Relaxed structures from a DFT study of the etch step (*O)4Si + H2O(g) → (*O)3Si(OH) + *OH (H2O breaking the Si-O back bond) on bare α-quartz SiO2(0001), closed by siloxane bridges

They can include metastable forms, forms that only their symmetry keeps from distorting, and reference structures, such as a clean host or a free molecule. Many lattices were held, and may come from another functional. Learned potentials proposed many of the starting structures, and made any amorphous part.

A slab (16 H, 78 O and 35 Si atoms), relaxed in r2SCAN+rVV10 with the first 56 atoms held:
129
Lattice="12.8783 0 0 -6.4392 11.153 0 0 0 22.5" pbc="T T F"
O 4.898 0.035 6
H 0.004 0.703 6.009
O 0.299 1.628 6
H 8.283 2.296 6.009
O 8.578 3.221 6
H 3.683 3.89 6.009
O 3.978 4.815 6
H -0.916 5.483 6.009
O -0.621 6.408 6
H 7.363 7.076 6.009
O 7.658 8.001 6
H 2.764 8.669 6.009
O 3.058 9.595 6
H -1.836 10.263 6.009
H 6.634 0.006 6.192
H 2.035 1.599 6.192
H 10.314 3.192 6.192
H 5.714 4.786 6.192
H 1.115 6.379 6.192
H -3.484 7.972 6.192
H 4.794 9.565 6.192
O 7.541 0.274 6.441
O 2.942 1.867 6.441
O -1.658 3.46 6.441
O 6.621 5.053 6.441
O 2.022 6.647 6.441
O -2.578 8.24 6.441
O 5.701 9.833 6.441
Si 4.106 0.968 7.098
Si -0.493 2.562 7.098
Si 7.786 4.155 7.098
Si 3.187 5.748 7.098
Si -1.413 7.341 7.098
Si 6.866 8.935 7.098
Si 2.267 10.528 7.098
O 9.677 0.513 7.697
O 5.077 2.107 7.697
O 0.478 3.7 7.697
O 8.757 5.293 7.697
O 4.157 6.887 7.697
O -0.442 8.48 7.697
O -5.042 10.073 7.697
O -0.869 1.538 8.291
O 7.41 3.131 8.291
O 2.81 4.724 8.291
O -1.789 6.317 8.291
O 6.49 7.911 8.291
O 1.891 9.504 8.291
O -2.709 11.097 8.291
Si 10.744 0.739 8.89
Si 6.144 2.333 8.89
Si 1.545 3.926 8.89
Si -3.054 5.519 8.89
Si 5.225 7.113 8.89
Si 0.625 8.706 8.89
Si -3.974 10.299 8.89
O 6.576 0.887 9.445
O 1.921 2.47 9.448
O 10.06 4.064 9.508
O 5.646 5.668 9.467
O 1.031 7.27 9.498
O -3.521 8.864 9.464
O 4.751 10.45 9.456
O 10.044 1.535 10.094
O 5.536 3.16 10.124
O 0.971 4.794 10.139
O -3.656 6.383 10.114
O 4.664 7.965 10.141
O 0.045 9.559 10.136
O -4.515 11.129 10.145
Si 1.891 1.477 10.714
Si 10.284 3.008 10.707
Si 5.596 4.654 10.713
Si -3.631 7.867 10.719
Si 4.646 9.47 10.728
Si 0.033 11.066 10.718
H -0.597 3.994 10.761
Si 1.039 6.294 10.776
O -1.035 3.187 11.063
O 5.126 0.065 11.62
O 6.9 4.913 11.644
O 7.923 8.036 11.649
O 3.308 9.588 11.643
O 7.686 0.29 11.726
O 0.597 1.456 11.66
O 3.109 1.949 11.668
O 4.317 4.79 11.695
O 2.331 6.615 11.682
O -2.379 8.111 11.721
O 5.859 9.848 11.735
O -0.191 6.348 11.816
O 9.285 3.031 11.992
O -2.05 4.93 12.615
H -2.883 5.343 12.877
Si -1.389 11.085 13.246
Si 7.777 0.281 13.349
Si 0.427 1.569 13.255
Si 3.18 1.99 13.29
Si 4.278 4.63 13.317
Si 7.028 5.053 13.256
Si 2.424 6.719 13.307
Si 7.883 7.867 13.271
Si -2.242 8.331 13.326
Si 3.25 9.419 13.268
Si 5.958 9.965 13.355
Si -0.323 6.258 13.459
O -0.915 2.368 13.602
Si 8.938 2.894 13.581
O 8.021 6.279 13.604
O 4.27 3.079 13.737
O 3.465 7.877 13.67
O -1.266 9.545 13.653
O 0.41 0.059 13.83
O 3.677 0.545 13.8
Si -1.466 3.874 13.779
O 1.843 9.971 13.804
O 6.322 0.651 13.931
O 8.833 1.338 13.924
O 1.719 2.313 13.89
O 7.556 3.664 13.856
O 2.952 5.316 13.887
O 5.59 5.349 13.917
O -3.714 8.592 13.928
O 6.569 8.557 13.876
O 4.48 10.207 13.948
O -1.6 7.05 14.035
O 1.002 7.046 13.965
O -0.229 4.807 14.229
O 10.031 3.583 14.576

A slab (16 H, 78 O and 35 Si atoms), relaxed in r2SCAN+rVV10 with the first 56 atoms held:
129
Lattice="12.8783 0 0 -6.4392 11.153 0 0 0 22.5" pbc="T T F"
O 4.898 0.035 6
H 0.004 0.703 6.009
O 0.299 1.628 6
H 8.283 2.296 6.009
O 8.578 3.222 6
H 3.683 3.89 6.009
O 3.978 4.815 6
H -0.916 5.483 6.009
O -0.621 6.408 6
H 7.363 7.076 6.009
O 7.658 8.001 6
H 2.764 8.669 6.009
O 3.058 9.595 6
H -1.836 10.263 6.009
H 6.634 0.006 6.192
H 2.035 1.599 6.192
H 10.314 3.192 6.192
H 5.714 4.786 6.192
H 1.115 6.379 6.192
H -3.484 7.972 6.192
H 4.794 9.565 6.192
O 7.541 0.274 6.441
O 2.942 1.867 6.441
O -1.658 3.46 6.441
O 6.621 5.054 6.441
O 2.022 6.647 6.441
O -2.578 8.24 6.441
O 5.701 9.833 6.441
Si 4.106 0.968 7.098
Si -0.493 2.562 7.098
Si 7.786 4.155 7.098
Si 3.186 5.748 7.098
Si -1.413 7.342 7.098
Si 6.866 8.935 7.098
Si 2.267 10.528 7.098
O 9.677 0.514 7.697
O 5.077 2.107 7.697
O 0.478 3.7 7.697
O 8.757 5.293 7.697
O 4.157 6.887 7.697
O -0.442 8.48 7.697
O -5.042 10.073 7.697
O -0.869 1.538 8.291
O 7.41 3.131 8.291
O 2.81 4.724 8.291
O -1.789 6.317 8.291
O 6.49 7.911 8.291
O 1.891 9.504 8.291
O -2.709 11.097 8.291
Si 10.744 0.739 8.89
Si 6.144 2.333 8.89
Si 1.545 3.926 8.89
Si -3.054 5.519 8.89
Si 5.224 7.113 8.89
Si 0.625 8.706 8.89
Si -3.974 10.299 8.89
O 10.098 4.031 9.393
O 6.583 0.899 9.462
O 5.681 5.676 9.462
O 1.041 7.297 9.54
O -3.535 8.859 9.45
O 4.759 10.471 9.499
O 1.858 2.518 9.601
O 1.843 0.001 10.124
O 10.058 1.548 10.111
O 5.528 3.166 10.11
O 0.879 4.84 10.059
O -3.613 6.354 10.136
O 4.678 7.966 10.139
O 0.03 9.568 10.11
H -0.418 3.925 10.341
Si 10.363 3.038 10.609
Si 5.651 4.655 10.703
Si -3.581 7.86 10.711
Si 0.084 11.052 10.72
Si 1.846 1.456 10.829
Si 0.956 6.306 10.815
Si 4.702 9.458 10.755
O -0.919 3.247 10.855
O 6.983 4.849 11.61
O 7.986 7.994 11.649
O -2.303 8.161 11.643
O 5.237 0.008 11.695
O 7.798 0.234 11.664
O 3.158 1.77 11.719
O 4.392 4.807 11.697
O 2.301 6.488 11.696
O 3.391 9.533 11.701
O 5.942 9.812 11.741
O -0.257 6.355 11.85
O 0.624 1.533 11.917
O 9.63 3.328 12.001
H -0.724 3.866 12.033
O -0.602 4.289 12.978
Si 7.16 4.992 13.225
Si 7.96 0.269 13.282
Si 3.4 1.838 13.324
Si 4.404 4.551 13.306
Si 2.426 6.554 13.32
Si 8.005 7.785 13.271
Si -2.13 8.193 13.262
Si 3.344 9.314 13.319
Si -1.19 10.924 13.312
Si 6.08 9.831 13.367
Si 9.179 2.948 13.521
Si 0.658 1.418 13.553
O 4.48 2.978 13.639
Si -0.356 5.927 13.58
O 8.134 6.21 13.589
O 9.072 1.356 13.676
O 3.416 7.76 13.701
O -1.09 9.359 13.654
O 7.75 3.612 13.797
O 1.99 9.986 13.841
O 3.904 0.418 13.889
O 6.518 0.556 13.938
O 3.06 5.182 13.891
O 5.722 5.249 13.911
O -1.699 6.783 13.87
O 6.654 8.409 13.864
O -3.59 8.541 13.882
O -5.812 10.995 13.871
O 0.999 6.726 14.006
O 4.614 10.05 13.993
O 2.003 2.138 14.067
O -0.529 2.128 14.386
Si -1.049 3.655 14.47
O 10.23 3.535 14.583
O -0.43 4.966 15.117
